Relaxed surfaces of Na2USiO6 (P42/m)

Miller indices refer to the conventional cell with roughly a = 5.3 Å, c = 9.4 Å. A slab's termination, or an adsorbate's site, needn't be the most stable one. Unless it was free, the lattice is the bulk crystal's, which may come from another functional.

A (101) slab (16 Na, 48 O, 8 Si and 8 U atoms), relaxed in r2SCAN with the first 28 atoms held:
80
Lattice="10.6696 0 0 0 10.832 0 0 0 24.7059" pbc="T T F"
O 1.892 10.271 9.786
O 7.227 10.271 9.786
O 4.307 1.077 9.908
O 9.642 1.077 9.908
Na 0 3.526 10.365
Na 5.335 3.526 10.365
Si 2.667 8.942 10.365
Si 8.002 8.942 10.365
O 4.526 6.084 10.631
O 9.861 6.084 10.631
O 1.509 7.802 10.61
O 6.844 7.802 10.61
O 1.892 2.025 11.249
O 7.227 2.025 11.249
Na 0 0.161 11.525
Na 5.335 0.161 11.525
Na 2.667 5.577 11.525
Na 8.002 5.577 11.525
O 3.443 9.13 11.802
O 8.778 9.13 11.802
O 3.826 3.353 12.44
O 9.161 3.353 12.44
O 0.809 5.071 12.42
O 6.144 5.071 12.42
Si 2.667 2.212 12.686
Si 8.002 2.212 12.686
Na 0 7.628 12.686
Na 5.335 7.628 12.686
O 2.438 4.236 6.575
Na 4.325 2.725 6.758
Na 0.329 3.595 7.036
Na 2.938 8.183 7.206
Na 8.066 9.039 7.334
O 3.383 0.753 7.439
O 8.628 0.396 7.5
O 9.109 6.092 7.716
O 6.086 7.919 7.801
O 0.775 7.986 7.801
O 3.8 6.127 7.906
Si 2.781 4.814 8.01
O 6.402 1.953 8.252
Na 0.033 10.541 8.325
O 0.998 1.974 8.407
Si 8.31 4.952 8.448
Na 5.237 10.512 8.377
O 9.034 3.568 8.539
O 1.384 5.3 8.829
O 3.521 3.678 8.921
U 8.003 1.428 9.096
O 6.9 5.161 9.109
U 2.658 1.502 9.158
U 5.337 6.945 9.204
U 0.036 6.984 9.181
O 9.155 8.534 9.264
O 3.842 8.584 9.288
O 1.099 9.986 12.966
O 6.32 10.047 13.145
O 3.445 0.876 13.258
O 8.817 0.94 13.252
O 1.525 2.624 13.762
O 6.854 2.576 13.8
U 2.665 9.747 13.783
U 0.003 4.144 13.864
U 5.345 4.144 13.861
O 9.168 5.92 13.911
O 3.848 5.958 13.945
U 8.032 9.716 13.912
O 7.053 7.563 14.212
O 1.864 7.685 14.177
Si 7.742 6.205 14.524
Si 2.418 6.253 14.523
O 9.654 9.065 14.537
Na 5.449 0.716 14.803
O 4.096 9.436 14.817
O 4.587 3.194 15.193
O 6.892 5.092 15.237
O 1.482 5.245 15.247
O 9.854 3.388 15.295
O 7.417 10.647 15.547
Na 8.374 1.778 15.636

A (101) slab (16 Na, 48 O, 8 Si and 8 U atoms), relaxed in r2SCAN with the first 27 atoms held:
80
Lattice="10.6696 0 0 0 10.832 0 0 0 24.7059" pbc="T T F"
O 2.438 4.236 6.572
Na 4.325 2.725 6.756
Na 0.329 3.595 7.033
Na 2.938 8.183 7.203
Na 8.066 9.039 7.332
O 3.383 0.753 7.436
O 8.628 0.396 7.498
O 9.109 6.092 7.713
O 6.086 7.919 7.799
O 0.775 7.986 7.798
O 3.8 6.127 7.903
Si 2.781 4.814 8.008
O 6.402 1.953 8.25
Na 0.033 10.541 8.322
O 0.998 1.974 8.404
Si 8.31 4.952 8.446
Na 5.237 10.512 8.374
O 9.034 3.568 8.536
O 1.384 5.3 8.826
O 3.521 3.678 8.918
U 8.003 1.428 9.093
O 6.9 5.161 9.107
U 2.658 1.502 9.155
U 5.337 6.945 9.201
U 0.036 6.984 9.179
O 9.155 8.534 9.261
O 3.842 8.584 9.285
O 1.898 10.274 9.842
O 7.176 10.229 9.857
O 4.299 1.149 10.008
O 9.618 1.12 9.977
Na 5.373 3.389 10.126
Na 10.607 3.304 10.29
O 9.773 5.852 10.37
Si 8.001 8.93 10.43
Si 2.667 8.955 10.391
O 1.578 7.724 10.523
O 4.624 6.045 10.645
O 6.888 7.712 10.57
O 7.214 2.355 11.01
Na 2.581 5.11 11.074
O 1.913 2.366 11.154
Na 5.628 0.345 11.489
Na 7.866 5.629 11.481
Na 10.162 0.205 11.823
O 3.443 9.083 11.846
O 8.698 9.115 11.876
O 9.187 3.529 12.357
Si 7.941 2.442 12.48
Si 2.563 2.376 12.649
O 3.823 3.455 12.61
O 0.994 9.853 12.672
Na 5.376 7.934 12.763
O 1.138 5.541 12.91
O 8.507 1.049 12.996
O 6.316 5.737 13.092
Na 10.293 7.859 13.097
O 3.141 0.96 13.222
O 6.145 10.1 13.258
O 6.765 2.959 13.51
O 1.342 2.842 13.64
U 2.458 9.739 13.706
O 8.91 5.886 13.926
U 10.483 4.287 13.998
U 5.188 4.309 14.11
U 7.862 9.947 14.068
O 3.57 5.784 14.229
O 1.755 7.736 14.228
Si 2.001 6.15 14.257
Si 7.38 6.227 14.382
O 7.135 7.779 14.527
O 9.596 9.576 14.601
O 3.842 9.575 14.84
Na 5.073 0.729 14.852
O 4.681 3.036 15.34
O 9.559 3.333 15.255
O 6.705 5.171 15.442
O 1.091 5.356 15.354
O 7.201 0.262 15.529
Na 7.599 2.437 15.824

A (101) slab with H added as an adsorbate (1 H, 16 Na, 48 O, 8 Si and 8 U atoms, net moment 1 μB), relaxed in r2SCAN with the first 27 atoms held:
81
Lattice="10.6696 0 0 0 10.832 0 0 0 24.7059" pbc="T T F"
O 2.438 4.236 6.572
Na 4.325 2.725 6.756
Na 0.329 3.595 7.033
Na 2.938 8.183 7.203
Na 8.066 9.039 7.332
O 3.383 0.753 7.436
O 8.628 0.396 7.498
O 9.109 6.092 7.713
O 6.086 7.919 7.799
O 0.775 7.986 7.798
O 3.8 6.127 7.903
Si 2.781 4.814 8.008
O 6.402 1.953 8.25
Na 0.033 10.541 8.322
O 0.998 1.974 8.404
Si 8.31 4.952 8.446
Na 5.237 10.512 8.374
O 9.034 3.568 8.536
O 1.384 5.3 8.826
O 3.521 3.678 8.918
U 8.003 1.428 9.093
O 6.9 5.161 9.107
U 2.658 1.502 9.155
U 5.337 6.945 9.201
U 0.036 6.984 9.179
O 9.155 8.534 9.261
O 3.842 8.584 9.285
O 1.859 10.283 9.78
O 7.155 10.238 9.871
O 4.299 1.127 10.009
O 9.567 1.051 10.063
Na 5.368 3.413 10.124
Na 10.598 3.224 10.318
O 9.767 5.824 10.348
Si 2.63 8.976 10.325
Si 7.992 8.946 10.439
O 6.865 7.722 10.549
O 1.557 7.752 10.518
O 4.618 6.084 10.682
O 7.314 2.64 10.911
Na 2.596 5.038 11.021
O 2.008 2.465 11.16
Na 7.866 5.67 11.472
Na 5.499 0.362 11.708
O 3.445 9.147 11.734
O 8.593 9.093 11.934
Na 10.063 0.231 12.164
Si 7.924 2.453 12.41
Na 5.212 7.663 12.439
O 9.416 3.159 12.48
Si 2.754 2.44 12.613
O 3.985 3.559 12.554
O 7.884 0.889 12.779
O 1.276 5.555 12.895
O 3.472 1.042 13.037
O 6.432 5.907 13.159
O 1.18 10.226 13.179
Na 10.419 8.26 13.403
O 6.923 3.181 13.481
O 5.504 9.718 13.597
O 1.601 2.885 13.699
U 2.945 9.858 13.69
O 9.027 5.785 13.912
U 10.668 4.264 14.007
U 5.283 4.392 14.118
U 7.465 9.925 14.108
O 3.694 5.844 14.219
Si 2.121 6.247 14.211
O 2.02 7.841 14.161
Si 7.539 6.221 14.429
O 9.245 9.958 14.558
O 7.451 7.777 14.737
O 9.793 3.329 15.32
O 1.204 5.476 15.326
O 4.778 3.147 15.395
O 6.909 0.338 15.517
O 6.827 5.18 15.477
Na 7.708 2.509 15.661
O 2.884 10.571 15.742
Na 4.766 0.945 15.829
H 2.077 10.723 16.244

A (101) slab with H added as an adsorbate (1 H, 16 Na, 48 O, 8 Si and 8 U atoms, net moment 1 μB), relaxed in r2SCAN with the first 27 atoms held:
81
Lattice="10.6696 0 0 0 10.832 0 0 0 24.7059" pbc="T T F"
O 2.438 4.236 6.572
Na 4.325 2.725 6.756
Na 0.329 3.595 7.033
Na 2.938 8.183 7.203
Na 8.066 9.039 7.332
O 3.383 0.753 7.436
O 8.628 0.396 7.498
O 9.109 6.092 7.713
O 6.086 7.919 7.799
O 0.775 7.986 7.798
O 3.8 6.127 7.903
Si 2.781 4.814 8.008
O 6.402 1.953 8.25
Na 0.033 10.541 8.322
O 0.998 1.974 8.404
Si 8.31 4.952 8.446
Na 5.237 10.512 8.374
O 9.034 3.568 8.536
O 1.384 5.3 8.826
O 3.521 3.678 8.918
U 8.003 1.428 9.093
O 6.9 5.161 9.107
U 2.658 1.502 9.155
U 5.337 6.945 9.201
U 0.036 6.984 9.179
O 9.155 8.534 9.261
O 3.842 8.584 9.285
O 1.899 10.28 9.785
O 7.155 10.219 9.861
O 9.588 1.093 10.027
O 4.298 1.153 10.007
Na 5.346 3.374 10.187
Na 10.636 3.419 10.214
O 9.787 5.872 10.396
Si 7.987 8.923 10.405
Si 2.656 8.975 10.368
O 6.898 7.693 10.528
O 1.553 7.759 10.545
O 4.622 6.044 10.639
O 7.201 2.322 11.013
Na 2.611 5.132 11.093
O 1.875 2.337 11.157
Na 5.478 0.142 11.452
Na 7.855 5.627 11.481
O 3.413 9.163 11.827
O 8.648 9.052 11.885
Na 10.556 1.112 12.054
O 9.252 3.415 12.34
Si 7.931 2.427 12.476
Si 2.587 2.42 12.633
O 3.795 3.522 12.553
O 0.911 10.094 12.651
Na 10.417 7.825 12.786
O 1.175 5.571 12.859
O 8.474 0.995 13.011
O 6.341 5.859 13.08
Na 5.111 7.878 13.087
O 3.225 1.001 13.167
O 6.23 10.117 13.265
O 6.8 2.979 13.508
O 1.338 2.783 13.63
U 2.392 9.851 13.655
O 8.945 5.947 13.826
U 7.952 9.877 13.908
U 10.513 4.329 14.007
U 5.187 4.38 14.099
O 3.6 5.974 14.146
O 1.716 7.838 14.088
Si 2.017 6.245 14.175
Si 7.429 6.272 14.338
O 7.214 7.851 14.552
O 9.6 9.534 14.582
O 3.845 9.594 14.702
Na 5.094 0.83 14.787
O 4.7 3.084 15.342
O 9.584 3.378 15.28
O 1.151 5.462 15.311
O 6.788 5.238 15.424
O 7.205 0.345 15.678
Na 7.51 2.757 15.779
H 7.488 0.007 16.533

A (101) slab with H added as an adsorbate (1 H, 16 Na, 48 O, 8 Si and 8 U atoms, net moment 1 μB), relaxed in r2SCAN with the first 27 atoms held:
81
Lattice="10.6696 0 0 0 10.832 0 0 0 24.7059" pbc="T T F"
O 2.438 4.236 6.572
Na 4.325 2.725 6.756
Na 0.329 3.595 7.033
Na 2.938 8.183 7.203
Na 8.066 9.039 7.332
O 3.383 0.753 7.436
O 8.628 0.396 7.498
O 9.109 6.092 7.713
O 6.086 7.919 7.799
O 0.775 7.986 7.798
O 3.8 6.127 7.903
Si 2.781 4.814 8.008
O 6.402 1.953 8.25
Na 0.033 10.541 8.322
O 0.998 1.974 8.404
Si 8.31 4.952 8.446
Na 5.237 10.512 8.374
O 9.034 3.568 8.536
O 1.384 5.3 8.826
O 3.521 3.678 8.918
U 8.003 1.428 9.093
O 6.9 5.161 9.107
U 2.658 1.502 9.155
U 5.337 6.945 9.201
U 0.036 6.984 9.179
O 9.155 8.534 9.261
O 3.842 8.584 9.285
O 1.897 10.277 9.776
O 7.142 10.214 9.858
O 4.293 1.146 10.026
O 9.591 1.083 10.02
Na 5.34 3.353 10.209
Na 10.635 3.422 10.205
O 9.784 5.882 10.401
Si 7.985 8.925 10.401
Si 2.648 8.971 10.364
O 6.899 7.694 10.519
O 1.553 7.754 10.548
O 4.626 6.03 10.63
O 7.266 2.414 10.978
Na 2.619 5.131 11.096
O 1.865 2.34 11.159
Na 5.299 10.647 11.38
Na 7.811 5.64 11.46
O 3.402 9.175 11.824
O 8.642 9.06 11.882
Na 10.56 1.135 12.043
O 9.294 3.427 12.355
Si 7.949 2.46 12.461
Si 2.58 2.436 12.633
O 3.787 3.532 12.56
O 0.893 10.098 12.619
Na 10.388 7.825 12.783
O 1.171 5.579 12.867
O 8.48 1.018 12.98
O 6.345 5.912 13.096
O 3.179 1.007 13.184
Na 5.068 7.889 13.296
O 6.222 10.14 13.259
O 6.829 3.03 13.489
O 1.329 2.811 13.626
U 2.354 9.86 13.65
O 8.952 5.961 13.833
U 7.952 9.911 13.894
U 10.514 4.349 14.007
U 5.197 4.397 14.106
O 1.675 7.85 14.084
O 3.598 6.017 14.163
Si 2.013 6.264 14.186
Si 7.436 6.299 14.343
O 7.251 7.882 14.573
O 9.607 9.59 14.565
O 3.811 9.593 14.694
Na 5.084 0.849 14.755
O 9.585 3.397 15.274
O 1.143 5.479 15.318
O 4.744 3.082 15.35
O 6.802 5.262 15.431
O 7.208 0.376 15.661
Na 7.483 2.79 15.779
H 7.49 0.04 16.517

A (101) slab (16 Na, 48 O, 8 Si and 8 U atoms), relaxed in r2SCAN with the first 27 atoms held:
80
Lattice="10.6696 0 0 0 10.832 0 0 0 24.7059" pbc="T T F"
O 2.438 4.236 6.572
Na 4.325 2.725 6.756
Na 0.329 3.595 7.033
Na 2.938 8.183 7.203
Na 8.066 9.039 7.332
O 3.383 0.753 7.436
O 8.628 0.396 7.498
O 9.109 6.092 7.713
O 6.086 7.919 7.799
O 0.775 7.986 7.798
O 3.8 6.127 7.903
Si 2.781 4.814 8.008
O 6.402 1.953 8.25
Na 0.033 10.541 8.322
O 0.998 1.974 8.404
Si 8.31 4.952 8.446
Na 5.237 10.512 8.374
O 9.034 3.568 8.536
O 1.384 5.3 8.826
O 3.521 3.678 8.918
U 8.003 1.428 9.093
O 6.9 5.161 9.107
U 2.658 1.502 9.155
U 5.337 6.945 9.201
U 0.036 6.984 9.179
O 9.155 8.534 9.261
O 3.842 8.584 9.285
O 1.903 10.276 9.778
O 7.151 10.219 9.852
O 4.29 1.149 10.031
O 9.601 1.102 10.007
Na 5.384 3.374 10.107
Na 10.628 3.419 10.203
O 9.777 5.864 10.386
Si 7.992 8.931 10.421
Si 2.65 8.966 10.367
O 1.571 7.734 10.534
O 6.894 7.697 10.509
O 4.635 6.007 10.627
O 7.279 2.498 10.947
Na 2.608 5.122 11.049
O 1.868 2.365 11.172
Na 5.316 10.619 11.378
Na 7.802 5.691 11.457
O 3.396 9.163 11.833
O 8.638 9.056 11.892
Na 10.521 1.032 12.024
Si 7.946 2.482 12.432
O 9.274 3.496 12.368
O 0.904 10.032 12.547
O 3.78 3.523 12.619
Si 2.558 2.415 12.652
O 8.487 1.072 12.929
O 1.171 5.513 12.863
Na 10.293 7.901 12.935
O 6.301 5.828 13.126
O 3.143 0.995 13.205
O 6.157 10.059 13.256
Na 5.114 7.962 13.38
O 6.794 3.053 13.457
O 1.303 2.803 13.642
U 2.314 9.827 13.643
O 8.912 5.903 13.899
U 10.497 4.328 13.998
U 7.919 9.958 13.99
U 5.203 4.361 14.089
O 1.696 7.781 14.059
O 3.6 5.916 14.183
Si 2.012 6.207 14.179
Si 7.404 6.263 14.41
O 9.672 9.626 14.529
O 7.173 7.804 14.643
O 3.726 9.578 14.744
Na 5.096 0.701 14.761
O 4.696 3.064 15.287
O 9.576 3.388 15.269
O 1.128 5.435 15.31
O 6.726 5.172 15.439
O 7.257 0.278 15.451
Na 7.61 2.455 15.768
